Relaxed surfaces of CuSn2As3 (Cc)

Miller indices refer to the conventional cell with roughly a = 7.3 Å, b = 12.7 Å, c = 7.3 Å, beta = 109.9°. A slab's termination, or an adsorbate's site, needn't be the most stable one. Unless it was free, the lattice is the bulk crystal's, which may come from another functional.

A (24-1) slab (30 As, 10 Cu and 20 Sn atoms), relaxed in r2SCAN+rVV10 with the first 22 atoms held:
60
Lattice="10.9887 0 0 3.9088 11.7953 0 0 0 25.7439" pbc="T T F"
Sn 11.103 0.892 10.87
As 9.529 9.282 11.115
Sn 8.066 11.496 11.232
As 13.449 7.98 11.497
Sn 11.973 10.186 11.596
As 6.649 6.886 11.812
Sn 4.886 8.837 12.136
As 10.474 5.779 12.23
As 3.199 4.353 12.338
Cu 8.846 7.456 12.495
As 7.259 2.884 12.743
Cu 12.733 6.134 12.832
Sn 5.599 4.897 13.205
As 11.105 1.492 13.451
Sn 9.642 3.706 13.568
As 4.036 0.19 13.833
Sn 2.559 2.396 13.932
As 12.134 10.891 14.148
Sn 6.461 1.047 14.472
As 4.97 9.784 14.566
As 8.683 8.358 14.674
Cu 14.331 11.461 14.831
As 10.398 10.695 6.947
As 7.196 8.021 7.619
Sn 6.146 1.41 7.725
As 3.364 9.71 7.815
As 11.182 6.688 8.019
Cu 12.411 10.846 8.099
Cu 5.524 9.409 8.434
Sn 9.566 8.754 8.511
As 4.053 5.277 8.637
Sn 2.585 7.434 8.906
As 8 3.954 9.05
Sn 6.467 6.097 9.235
As 1.129 2.824 9.415
Sn 10.419 4.803 9.736
As 8.677 0.377 10.018
As 4.912 1.87 10.038
Cu 3.267 3.585 10.105
As 5.665 10.658 10.39
Cu 7.215 2.245 10.483
As 12.775 6.639 15.124
Sn 11.147 8.734 15.374
Cu 7.247 10.255 15.427
As 5.741 5.502 15.776
Sn 4.155 7.628 15.825
As 9.572 4.461 16.095
As 2.632 2.997 16.499
Cu 4.912 3.438 16.515
Sn 8.073 6.641 16.661
Cu 8.634 2.503 16.86
As 10.211 0.806 17.036
As 6.449 1.755 16.981
Sn 1.793 0.558 17.217
Sn 11.933 5.088 17.246
Sn 9.195 11.17 17.453
As 6.56 9.964 17.819
Sn 13.495 10.27 17.761
As 11.093 9.283 17.957
As 4.447 8.625 18.283

A (041) slab (24 As, 8 Cu and 16 Sn atoms), relaxed in r2SCAN+rVV10 with the first 18 atoms held:
48
Lattice="7.1824 0 0 -1.2484 14.9146 0 0 0 25.2843" pbc="T T F"
Sn -0.147 2.076 10.648
As 4.605 12.435 10.685
Sn -0.048 13.018 11.198
As 6.115 8.411 11.298
Cu 1.166 9.168 11.678
As 0.143 4.471 11.76
Cu 2.376 5.252 12.086
As 1.053 0.469 12.384
Sn 3.581 1.239 12.492
As 0.987 11.231 12.793
As 2.197 7.443 12.923
Sn 3.405 12.167 13.034
As 3.434 3.681 13.511
Sn 4.615 8.236 13.475
Sn 5.963 4.264 14.024
As 3.695 14.572 14.125
Cu -0.005 0.414 14.504
As 4.905 10.631 14.586
As 4.618 12.909 7.055
As 5.621 10.699 7.312
Sn 1.172 11.104 7.56
As 0.115 5.167 7.917
Sn -0.898 14.76 7.912
As 1.108 2.8 8.41
Sn 2.221 6.777 8.399
As 1.266 13.428 8.939
Cu 3.726 13.967 9.088
Cu 3.257 2.957 9.342
As 2.042 9.303 9.479
Sn 4.65 9.983 9.67
As 4.616 1.216 10.043
As 3.478 5.156 10.004
Sn 5.955 5.96 10.11
Cu 0.113 11.201 15.037
As 5.955 6.671 15.117
Sn 1.351 7.372 15.425
As -0.009 2.532 15.522
As -0.205 13.479 15.594
Sn 2.402 3.482 16.002
Sn 2.069 14.542 16.246
Sn 3.022 10.857 16.409
Cu 4.202 6.267 16.495
As 0.832 9.632 16.688
Cu 5.57 2.002 17.06
As 2.163 5.744 17.306
Sn 5.555 14.553 17.516
As 3.386 1.775 17.728
As 3.379 12.941 17.888

A (13-2) slab (24 As, 8 Cu and 16 Sn atoms), relaxed in r2SCAN+rVV10 with the first 20 atoms held:
48
Lattice="9.2732 0 0 2.8101 12.1183 0 0 0 24.2334" pbc="T T F"
As 6.736 2.032 10.054
As 8.55 10.514 10.19
Cu 10.427 11.946 10.313
Sn 8.555 3.922 10.436
Sn 9.436 8.072 10.357
As 3.647 5.063 11.294
As 3.029 0.758 11.408
As 4.975 9.164 11.386
Sn 4.762 2.742 11.683
Sn 5.689 6.636 11.697
Cu 6.759 10.692 11.705
As 11.259 11.813 12.529
As 10.454 7.555 12.748
As 9.457 3.919 12.884
Cu 2.061 5.35 13.007
Sn 1.07 1.476 13.052
Sn 2.999 9.444 13.13
As 7.364 10.585 13.988
As 5.882 2.569 14.08
As 6.746 6.28 14.102
As 3.697 0.861 7.219
As 5.535 8.711 7.185
Sn 5.514 2.837 7.784
Sn 7.023 10.597 8.129
As 10.031 3.469 8.334
As 10.99 7.73 8.312
Cu 5.735 6.749 8.409
As 11.94 11.667 8.529
Cu 1.889 5.452 8.625
As 4.185 5.031 8.79
Sn 3.706 9.323 8.998
Sn 1.819 1.181 9.057
As 7.516 6.285 9.845
Sn 6.614 0.07 14.427
Sn 8.5 8.252 14.409
Cu 7.732 4.072 14.539
As 3.326 5.115 15.016
Cu 5.418 11.009 15.253
As 2.158 1.168 15.439
As 3.961 9.223 15.532
Sn 4.204 2.849 16.207
Sn 10.39 5.705 16.211
Sn 5.077 6.846 16.205
Sn 9.106 1.882 16.414
Cu 11.182 10.005 16.37
As 9.731 8.164 16.734
As 8.339 4.278 16.902
As 10.235 12.084 16.906

A (010) slab with As8Sn4 beyond the crystal's formula (14 As, 2 Cu and 8 Sn atoms), relaxed in r2SCAN+rVV10:
24
Lattice="7.1824 0 0 -2.4198 6.778 0 0 0 28.7809" pbc="T T F"
As 3.397 5.18 7.759
Sn 1.3 6.632 8.935
As 3.903 3.237 9.175
As -1.815 5.221 9.222
As -0.179 2.521 10.968
Sn 2.308 3.472 11.344
Sn 4.54 6.656 11.349
As 1.968 6.103 11.46
Sn 5.805 3.246 13.266
As -1.148 5.91 13.415
Cu 3.422 0.144 13.459
As 3.32 2.482 13.529
Cu 2.212 3.533 15.322
As 2.11 5.871 15.252
As 0.062 2.521 15.366
Sn 4.595 6.635 15.515
As 3.178 2.714 17.321
Sn 3.518 0.083 17.437
Sn 5.75 3.267 17.432
As -1.389 5.91 17.812
As -0.606 1.832 19.559
As 2.693 6.626 19.606
Sn 2.51 3.243 19.846
As 4.607 1.791 21.022

A (010) slab with As8Sn2 beyond the crystal's formula (32 As, 8 Cu and 18 Sn atoms), relaxed in r2SCAN+rVV10:
58
Lattice="7.1824 0 0 2.3428 13.556 0 0 0 31.2396" pbc="T T F"
As 6.056 9.976 7.538
As 7.337 12.032 7.872
As 7.974 10.006 9.086
Sn 3.871 10.393 9.215
As 3.552 2.61 9.347
As 3.305 12.925 9.336
Sn 5.838 13.473 9.634
As 6.894 5.879 9.806
Sn 5.778 3.597 10.423
As 1.813 5.848 11.101
Cu 5.397 6.965 11.275
As 4.315 9.027 11.448
Sn 2.15 3.236 11.517
Sn 6.725 10.078 11.494
Cu 2.342 13.191 11.472
As 7.196 12.662 11.739
As 7.099 1.96 11.846
As 5.507 5.715 13.309
Cu 5.863 3.345 13.38
Cu 3.366 9.994 13.394
As 3.296 12.353 13.447
Sn 7.997 6.532 13.47
As 8.304 9.205 13.452
As 3.617 2.513 13.603
Sn 5.654 13.428 13.696
As 4.47 9.223 15.332
As 6.822 2.54 15.454
Sn 9.366 13.441 15.547
Sn 4.58 6.576 15.599
Sn 6.987 9.999 15.633
Sn 2.196 3.232 15.708
As 2.019 5.866 15.776
As 6.859 12.669 15.922
Sn 3.265 10.069 17.526
As 3.597 12.716 17.66
Sn 5.631 3.13 17.797
As 5.916 5.797 17.77
Cu 8.157 6.611 17.766
As 8.096 8.969 17.761
As 3.142 2.317 17.964
Cu 5.859 13.498 17.956
As 4.803 9.294 19.484
As 7.085 12.138 19.516
As 1.935 5.627 19.704
Sn 4.333 6.706 19.698
Cu 7.132 9.797 19.733
Sn 9.323 13.413 19.769
Cu 3.041 3.587 19.978
As 6.627 2.47 20.176
Sn 3.419 0.219 20.914
As 4.528 2.528 21.473
Sn 3.45 10.072 21.604
Sn 1.468 6.976 21.946
As 8.097 9.513 21.868
As 3.526 12.761 21.94
As 5.574 6.58 22.097
As 4.923 8.579 23.347
As 3.638 6.517 23.624

A (010) slab with As6Sn8 beyond the crystal's formula (30 As, 8 Cu and 24 Sn atoms), relaxed in r2SCAN+rVV10:
62
Lattice="7.1824 0 0 2.3428 13.556 0 0 0 34.9773" pbc="T T F"
Sn 3.987 6.732 9.154
As 4.496 9.373 9.323
Sn 2.245 11.071 9.251
Sn 1.418 6.722 10.945
Sn 6.063 13.28 10.855
As 3.421 2.524 11.027
As 5.899 6.138 11.181
As 8.442 9.384 11.337
As 3.456 12.554 11.368
Sn 5.738 3.57 11.641
Sn 3.822 9.983 11.753
Sn 2.292 3.286 13.27
As 2.565 5.937 13.262
Cu 4.882 6.599 13.286
As 7.227 12.75 13.287
Cu 2.331 13.432 13.272
As 7.068 2.249 13.436
Sn 7.112 10.129 13.477
As 4.837 8.907 13.858
As 5.898 5.636 15.199
As 3.389 12.469 15.174
Cu 6.007 3.274 15.301
Sn 8.301 6.656 15.322
As 3.749 2.506 15.364
Sn 5.815 13.413 15.38
As 8.6 9.296 15.509
Cu 3.642 10.141 15.484
As 7.073 2.489 17.277
Sn 4.837 6.644 17.372
As 4.659 9.298 17.444
Sn 2.356 13.39 17.404
Sn 2.419 3.245 17.519
As 2.305 5.902 17.561
Sn 7.196 10.019 17.643
As 7.002 12.673 17.671
Sn 5.902 3.263 19.541
As 6.234 5.909 19.49
Cu 1.274 6.759 19.508
As 3.693 12.665 19.576
As 3.495 2.246 19.691
Sn 3.452 10.021 19.702
Cu 5.949 13.438 19.663
As 8.208 9.078 19.873
As 2.461 5.517 21.129
Sn 4.738 6.728 21.527
As 7.015 12.392 21.512
As 7.35 2.537 21.606
Cu 2.49 3.193 21.62
Sn 9.417 13.446 21.659
As 4.85 9.346 21.797
Cu 7.131 10.031 21.765
Sn 1.451 6.567 23.247
Sn 3.34 0.156 23.301
As 6.07 5.955 23.646
As 3.511 2.727 23.723
As 8.239 9.127 23.668
Sn 6.219 3.287 23.948
As 3.353 12.702 23.917
Sn 3.646 9.903 24.198
As 2.096 5.917 25.672
Sn 1.597 3.268 25.758
Sn 7.031 7.613 25.768

A (010) slab with As2Sn4 beyond the crystal's formula (14 As, 4 Cu and 12 Sn atoms), relaxed in r2SCAN+rVV10:
30
Lattice="7.1824 0 0 -2.4198 6.778 0 0 0 30.8984" pbc="T T F"
Sn 6.543 0.388 7.681
As 3.388 2.579 9.075
Sn 1.335 6.725 9.077
Sn 6.002 3.087 9.183
As -1.234 5.833 9.284
Cu -2.354 6.735 11.211
Sn 2.237 3.262 11.321
As 2.547 5.911 11.325
As -0.197 2.32 11.518
As -1.363 5.704 13.111
As 3.723 2.516 13.403
Cu 5.947 3.363 13.356
Sn 1.065 6.646 13.352
As -0.148 2.522 15.281
Sn 4.76 6.641 15.332
Sn 2.379 3.252 15.566
As 2.233 5.911 15.617
Sn 5.866 3.257 17.547
As -1.078 5.905 17.496
Cu 1.146 6.752 17.542
As 3.438 2.315 17.788
As 2.185 5.709 19.38
As 0.166 2.522 19.574
Sn 4.618 6.651 19.577
Cu 2.447 3.346 19.688
As 3.567 2.444 21.614
Sn 1.201 6.476 21.715
Sn -1.046 3.336 21.821
As -1.413 5.968 21.823
Sn 1.742 3.777 23.217

A (010) slab with As6Sn8 beyond the crystal's formula (30 As, 8 Cu and 24 Sn atoms), relaxed in r2SCAN+rVV10:
62
Lattice="7.1824 0 0 2.3428 13.556 0 0 0 30.8984" pbc="T T F"
Sn 4.022 7.138 7.428
As 1.117 2.59 7.654
Sn 6.928 0.429 8.429
As 3.192 2.485 9.015
Sn 1.265 6.747 8.988
Sn 6.157 13.374 8.967
Sn 6.071 3.477 9.115
As 8.102 9.386 9.076
Sn 3.554 9.586 9.207
As 5.793 6.126 9.312
As 3.743 12.292 9.469
Cu 2.402 13.527 11.158
Sn 2.114 3.275 11.315
As 2.443 5.925 11.279
Sn 6.95 10.024 11.331
As 7.297 12.68 11.318
As 6.854 2.336 11.412
Cu 4.719 6.71 11.365
As 4.534 9.064 11.601
As 3.346 12.511 13.11
As 5.755 5.674 13.195
Cu 5.884 3.321 13.339
Sn 8.178 6.643 13.341
Sn 5.784 13.433 13.325
As 3.648 2.529 13.352
As 8.435 9.294 13.416
Cu 3.463 10.171 13.376
As 6.965 2.523 15.276
As 4.555 9.31 15.308
Sn 9.469 13.428 15.335
Sn 4.69 6.649 15.379
Sn 2.304 3.274 15.51
As 2.156 5.928 15.61
Sn 7.091 10.027 15.571
As 6.945 12.683 15.595
Sn 5.789 3.274 17.535
As 6.04 5.926 17.526
Cu 8.254 6.789 17.546
As 3.624 12.676 17.502
Cu 5.857 13.487 17.527
Sn 3.413 10.025 17.589
As 3.376 2.282 17.681
As 8.148 9.13 17.807
As 2.147 5.684 19.32
Cu 2.342 3.325 19.512
As 6.823 12.495 19.452
Sn 9.264 13.439 19.536
As 7.248 2.537 19.583
Sn 4.562 6.634 19.616
As 4.917 9.288 19.612
Cu 7.207 10.138 19.761
As 8.538 8.905 21.458
As 3.416 2.733 21.559
Sn 3.696 0.086 21.742
Sn 1.169 6.196 21.714
As 3.154 12.663 21.849
Sn 6.071 3.341 21.886
As 5.719 5.98 21.861
Sn 3.768 10 21.939
Sn 6.884 10.601 22.497
As 8.267 12.781 23.213
Sn 1.647 3.727 23.457

A (010) slab with As6Sn8 beyond the crystal's formula (30 As, 8 Cu and 24 Sn atoms), relaxed in r2SCAN+rVV10:
62
Lattice="7.1824 0 0 2.3428 13.556 0 0 0 30.8984" pbc="T T F"
Sn 4.05 7.143 7.427
As 1.037 2.568 7.636
Sn 6.873 0.4 8.449
As 3.149 2.527 8.973
Sn 1.292 6.749 8.993
Sn 6.062 3.493 9.123
As 8.114 9.385 9.077
Sn 6.132 13.435 9.053
Sn 3.568 9.569 9.209
As 5.818 6.137 9.32
As 3.743 12.282 9.434
Cu 2.419 13.528 11.151
Sn 2.103 3.279 11.307
As 2.459 5.922 11.289
Sn 6.956 10.014 11.333
As 6.848 2.334 11.407
Cu 4.737 6.709 11.369
As 7.314 12.666 11.35
As 4.54 9.058 11.602
As 3.345 12.505 13.111
As 5.764 5.664 13.201
As 3.648 2.521 13.338
Cu 5.887 3.315 13.344
Sn 8.183 6.64 13.345
Sn 5.78 13.43 13.339
As 8.441 9.286 13.42
Cu 3.468 10.168 13.375
As 6.967 2.518 15.278
As 4.559 9.305 15.301
Sn 9.472 13.427 15.339
Sn 4.696 6.645 15.38
Sn 2.31 3.269 15.503
As 2.162 5.922 15.612
Sn 7.094 10.025 15.573
As 6.946 12.678 15.6
Sn 5.79 3.274 17.534
As 6.047 5.92 17.527
Cu 8.262 6.786 17.544
As 3.623 12.671 17.511
Cu 5.857 13.482 17.527
Sn 3.409 10.023 17.574
As 3.38 2.273 17.674
As 8.148 9.122 17.81
As 2.152 5.68 19.32
Cu 2.355 3.329 19.503
As 6.817 12.498 19.461
Sn 9.255 13.447 19.541
As 7.26 2.537 19.574
Sn 4.567 6.629 19.615
As 4.934 9.279 19.58
Cu 7.221 10.143 19.765
As 3.436 2.749 21.55
As 8.541 8.9 21.488
Sn 3.694 0.107 21.741
Sn 1.183 6.184 21.715
Sn 6.095 3.346 21.883
As 5.731 5.983 21.861
Sn 3.75 10.055 21.864
As 3.119 12.704 21.883
Sn 6.838 10.584 22.467
As 8.201 12.765 23.229
Sn 1.667 3.724 23.456

A (010) slab with As2Sn2 beyond the crystal's formula (14 As, 4 Cu and 10 Sn atoms, net moment 1.4 μB), relaxed in r2SCAN+rVV10:
28
Lattice="7.1824 0 0 -2.4198 6.778 0 0 0 27.0333" pbc="T T F"
As 3.412 2.613 7.143
As -1.443 6.08 7.097
Sn 1.144 6.693 7.26
Sn 5.73 3.639 7.83
Cu -2.308 6.578 9.262
Sn 2.233 3.279 9.396
As 2.547 5.917 9.42
As -0.136 2.178 9.516
Cu 5.978 3.325 11.31
As -1.354 5.693 11.251
As 3.733 2.515 11.449
Sn 1.066 6.646 11.472
As -0.141 2.527 13.287
Sn 4.767 6.654 13.438
Sn 2.386 3.265 13.595
As 2.24 5.916 13.746
Sn 5.867 3.257 15.562
As -1.068 5.904 15.584
Cu 1.177 6.714 15.723
As 3.447 2.304 15.782
As 2.245 5.567 17.517
As 0.165 2.528 17.613
Sn 4.614 6.668 17.638
Cu 2.493 3.189 17.772
Sn 3.349 0.25 19.204
Sn 5.945 3.304 19.773
As 3.358 2.691 19.937
As -1.389 6.002 19.89

A (010) slab with As2Cu2Sn2 beyond the crystal's formula (26 As, 10 Cu and 18 Sn atoms), relaxed in r2SCAN+rVV10:
54
Lattice="7.1824 0 0 2.3428 13.556 0 0 0 28.7809" pbc="T T F"
As 7.141 12.53 7.123
Sn 6.09 10.271 8.004
Cu 8.794 11.401 8.307
Sn 1.386 6.463 8.838
As 3.605 2.757 8.936
As 5.942 5.892 8.923
As 3.491 12.723 8.98
Sn 3.679 0.147 9.161
As 8.522 9.23 9.243
Cu 3.526 10.412 9.508
Cu 5.643 3.676 9.611
As 7.145 2.622 11.075
Sn 4.849 6.63 11.127
Sn 2.546 3.352 11.236
As 4.737 9.316 11.181
Sn 2.388 13.52 11.221
As 2.289 5.991 11.36
Sn 7.275 10.145 11.399
As 7.039 12.802 11.486
Sn 5.948 3.32 13.34
As 6.228 5.975 13.317
Cu 1.281 6.821 13.323
Cu 3.669 0.081 13.435
Sn 3.503 10.139 13.394
As 3.788 12.782 13.369
As 3.499 2.428 13.514
As 8.277 9.149 13.594
As 2.314 5.759 15.152
As 7.04 12.59 15.271
As 7.42 2.599 15.425
Cu 2.479 3.425 15.383
Sn 4.729 6.729 15.359
As 5.01 9.379 15.433
Cu 7.231 10.247 15.393
Sn 9.479 13.506 15.445
As 8.26 9.402 17.326
As 3.48 2.61 17.366
Sn 1.31 6.744 17.361
Sn 6.084 13.527 17.534
Sn 6.041 3.247 17.612
As 5.947 5.93 17.588
Sn 3.606 10.131 17.581
As 3.505 12.793 17.699
Cu 6.827 0.281 19.154
Cu 4.743 7.027 19.269
As 2.556 5.841 19.517
Sn 7.23 10.318 19.643
As 7.129 2.507 19.822
As 4.701 9.332 19.823
As 7.133 12.933 19.841
Sn 2.575 3.064 19.887
Cu 2.815 8.005 20.47
Sn 7.302 6.877 20.764
As 8.349 9.127 21.672

A (010) slab with AsCuSn4 beyond the crystal's formula (22 As, 8 Cu and 18 Sn atoms), relaxed in r2SCAN+rVV10:
48
Lattice="7.1824 0 0 2.3428 13.556 0 0 0 30.8984" pbc="T T F"
As 3.625 12.984 9.024
Sn 6.574 1.422 9.175
Sn 3.559 0.776 9.7
Sn 2.926 10.696 10.354
As 2.332 5.656 10.979
Sn 7.133 10.054 11.131
As 4.716 8.906 11.209
Cu 2.482 13.288 11.277
Sn 2.423 3.006 11.367
As 7.255 12.718 11.412
As 7.153 2.132 11.692
Cu 4.318 6.629 11.711
As 5.872 5.587 13.112
Cu 3.657 9.984 13.078
Sn 1.198 6.429 13.206
As 3.478 12.37 13.232
As 8.547 9.142 13.256
Cu 5.997 3.246 13.392
Sn 5.885 13.368 13.54
As 3.773 2.435 13.573
As 4.694 9.109 15.062
As 7.04 2.471 15.395
Sn 4.84 6.443 15.355
Sn 7.196 9.888 15.409
Sn 2.333 13.384 15.362
As 2.273 5.827 15.614
Sn 2.398 3.17 15.681
As 7.047 12.533 15.74
Sn 3.537 9.957 17.27
As 3.76 12.587 17.389
As 6.159 5.76 17.572
As 8.3 8.988 17.602
Cu 1.274 6.61 17.661
Cu 5.957 13.428 17.665
Sn 5.979 3.062 17.796
As 3.475 2.217 17.869
Cu 1.917 3.229 19.28
As 7.131 12.303 19.338
As 4.905 9.316 19.398
As 2.341 5.522 19.517
Cu 7.312 9.889 19.579
Sn 2.419 13.14 19.613
Sn 4.754 6.663 19.69
As 7.129 2.24 20.007
Sn 7.731 7.275 20.441
Sn 3.584 10.862 21.188
As 8.48 9.49 21.811
Sn 6.588 11.477 21.818

A (010) slab with As4Sn6 beyond the crystal's formula (10 As, 2 Cu and 10 Sn atoms), relaxed in r2SCAN+rVV10:
22
Lattice="7.1824 0 0 -2.4198 6.778 0 0 0 28.758" pbc="T T F"
Sn 4.101 3.263 8.516
As -0.455 2.312 8.892
Sn 4.214 6.391 9.455
Sn 1.607 6.703 11.06
As 3.802 2.615 11.213
Sn -0.839 3.355 11.307
As -1.026 6.033 11.377
Cu 0.33 0 13.38
Sn 2.468 3.429 13.379
As 2.797 6.061 13.381
As 0.125 2.344 13.52
As -1.085 5.733 15.238
Sn 3.678 0.04 15.379
As 4.007 2.672 15.377
Cu -0.88 3.389 15.378
As 0.184 2.644 17.381
As 2.593 6.004 17.545
Sn -2.049 6.744 17.451
Sn 2.817 3.314 17.698
Sn 5.424 3.002 19.303
As -1.665 5.701 19.866
Sn 2.891 6.652 20.242

A (010) slab with AsCuSn6 beyond the crystal's formula (22 As, 8 Cu and 20 Sn atoms), relaxed in r2SCAN+rVV10:
50
Lattice="7.1824 0 0 2.3428 13.556 0 0 0 30.8984" pbc="T T F"
Sn 6.668 1.302 8.937
As 3.65 12.816 9.017
Sn 3.631 0.587 9.623
Sn 2.942 10.592 10.351
Sn 5.533 4.216 10.751
As 2.359 5.674 11.033
Sn 7.176 9.952 11.116
Sn 2.562 2.993 11.234
As 4.743 8.871 11.197
Cu 2.434 13.269 11.191
As 7.276 12.622 11.44
As 7.237 2.134 11.532
Cu 4.442 6.572 11.657
Cu 3.671 9.976 13.071
As 5.941 5.64 13.236
As 3.473 12.355 13.151
Cu 6.013 3.244 13.296
Sn 1.255 6.489 13.253
As 8.571 9.166 13.319
As 3.788 2.383 13.509
Sn 5.88 13.305 13.535
As 4.686 9.107 15.071
As 7.027 2.404 15.301
Sn 2.355 13.3 15.322
Sn 4.768 6.468 15.451
Sn 7.201 9.845 15.476
Sn 2.348 3.153 15.553
As 2.224 5.803 15.661
As 7.058 12.499 15.752
Sn 3.534 9.89 17.314
As 3.755 12.526 17.388
As 6.175 5.783 17.579
As 3.565 2.211 17.702
Sn 6.041 3.112 17.689
Cu 1.261 6.631 17.701
As 8.285 9 17.695
Cu 5.977 13.371 17.703
Cu 2.07 3.173 19.264
As 4.92 9.212 19.416
As 2.36 5.489 19.529
As 7.193 12.324 19.494
Cu 7.249 9.885 19.677
Sn 2.549 13.131 19.669
Sn 4.793 6.543 19.807
As 7.18 2.258 19.879
Sn 3.135 0.858 20.239
Sn 7.766 7.189 20.464
Sn 3.643 10.723 21.244
As 8.504 9.387 21.813
Sn 6.655 11.389 22.042

A (010) slab with AsCuSn2 beyond the crystal's formula (10 As, 4 Cu and 8 Sn atoms), relaxed in r2SCAN+rVV10:
22
Lattice="7.1824 0 0 -2.4198 6.778 0 0 0 26.5873" pbc="T T F"
Sn 5.367 3.962 8.503
As 2.274 5.953 8.863
Sn 2.401 3.305 9.102
As 0.001 2.106 9.252
Cu 4.49 6.501 9.436
As -1.194 5.683 11.039
Cu -1.06 3.278 11.081
Sn 1.252 6.67 11.116
As 3.804 2.556 11.27
As -0.078 2.529 13.122
Sn -2.358 6.649 13.187
Sn 2.443 3.26 13.401
As 2.304 5.918 13.465
As -0.997 5.945 15.318
As 3.607 2.294 15.549
Sn -1.129 3.281 15.472
Cu 1.321 6.667 15.506
Cu 2.109 3.112 17.151
As 2.382 5.495 17.335
Sn 4.782 6.694 17.485
As -0.107 2.564 17.725
Sn 2.986 0.573 18.084
